Relaxed surfaces of SiMgLi2Cd4Te8 (I-4m2)

Miller indices refer to the conventional cell with roughly a = 9.0 Å, c = 12.7 Å. A slab's termination, or an adsorbate's site, needn't be the most stable one. Unless it was free, the lattice is the bulk crystal's, which may come from another functional.

A (112) slab (12 Cd, 6 Li, 3 Mg, 3 Si and 24 Te atoms), relaxed in r2SCAN+rVV10:
48
Lattice="8.9518 0 0 0 12.962 0 0 0 27.9941" pbc="T T F"
Te 8.613 7.768 6.81
Te 4.328 7.796 7.501
Li 6.613 9.241 7.629
Cd 1.836 8.971 7.796
Te 6.388 11.394 9.226
Te 1.99 11.456 9.161
Te 6.243 4.992 9.448
Cd 8.673 6.657 9.367
Te 2.155 5.03 9.475
Si 4.179 6.493 9.623
Mg 4.206 12.748 9.99
Cd 8.666 12.559 10.154
Li 1.909 9.942 11.525
Cd 6.449 9.73 11.561
Te 3.972 1.817 11.691
Li 1.868 3.476 11.687
Te 4.088 8.14 11.652
Te 8.772 8.276 11.694
Cd 6.195 3.523 11.841
Te 8.578 1.66 12.001
Te 1.696 4.995 13.847
Si 8.519 0.093 13.997
Cd 4.043 0.291 13.997
Cd 4.043 6.46 13.997
Mg 8.519 6.749 13.997
Te 1.637 11.532 14
Te 6.45 11.532 13.994
Te 6.39 4.995 14.147
Te 8.46 1.66 15.993
Cd 1.892 3.523 16.153
Te 4.115 1.817 16.303
Li 6.219 3.476 16.307
Te 3.999 8.14 16.342
Te 8.266 8.276 16.3
Cd 1.637 9.73 16.433
Li 6.177 9.942 16.469
Cd 8.372 12.559 17.841
Mg 3.88 12.748 18.004
Si 3.908 6.493 18.371
Te 1.843 4.992 18.546
Te 5.931 5.03 18.519
Cd 8.366 6.657 18.627
Te 1.698 11.394 18.768
Te 6.096 11.456 18.833
Cd 6.251 8.971 20.198
Li 1.473 9.241 20.365
Te 3.759 7.796 20.493
Te 8.426 7.768 21.184

A (213) slab (16 Cd, 8 Li, 4 Mg, 4 Si and 32 Te atoms), relaxed in r2SCAN+rVV10 with the first 27 atoms held:
64
Lattice="8.9518 0 0 -4.2596 19.9504 0 0 0 25.1414" pbc="T T F"
Te 2.114 9.96 10.435
Te 4.334 19.867 10.396
Li 1.865 1.667 10.59
Cd -0.216 11.413 10.59
Mg 4.26 11.631 10.64
Cd 6.228 1.621 10.789
Te 4.185 6.301 11.552
Te 2.175 16.499 11.732
Te -0.155 6.422 11.839
Te -2.607 16.487 11.783
Cd 6.551 8.006 11.942
Li 1.962 7.96 12.142
Si 4.26 17.947 12.092
Cd -0.216 18.164 12.142
Te 1.713 2.721 12.999
Te 3.982 12.783 13.095
Te 6.374 2.642 13.339
Te -0.358 12.549 13.3
Cd 4.043 4.095 13.494
Mg -0.433 4.313 13.544
Li 1.865 14.299 13.494
Cd -2.724 14.253 13.694
Te 4.185 18.933 14.457
Te 6.434 9.181 14.637
Te 1.652 9.169 14.688
Te -0.155 19.054 14.744
Cd 1.858 0.688 14.847
Te -2.313 17.262 6.925
Te 2.074 17.151 6.984
Te -0.165 7.112 7.05
Te 4.34 6.869 7.472
Li 6.602 8.352 7.987
Cd 4.376 18.123 8.118
Mg -0.128 18.257 8.115
Cd 1.98 8.16 8.344
Te 2.213 3.746 8.813
Te 6.336 3.701 8.832
Te 4.464 13.627 8.793
Li -2.409 15.357 8.835
Cd 2.192 15.157 8.939
Cd -0.201 5.358 9.212
Si 4.263 5.128 9.263
Te -0.214 14.164 9.974
Te 6.423 10.019 10.051
Te 3.98 0.112 10.154
Si -0.461 10.637 15.018
Li 6.234 0.675 15.141
Cd 4.122 10.899 15.141
Cd 4.058 16.469 15.678
Mg -0.478 16.62 15.778
Cd 1.589 6.693 15.941
Te 3.997 5.329 16.117
Te -0.816 5.467 16.151
Te 1.746 15.155 16.242
Te -2.627 15.151 16.427
Li 6.083 7.173 16.472
Cd 8.265 2.971 17.291
Cd 1.904 12.563 17.264
Te -0.518 11.189 17.457
Te 1.795 1.693 17.555
Li 6.184 12.713 17.551
Te 5.797 1.747 17.743
Si 3.794 3.365 17.9
Te 4.099 11.14 17.91
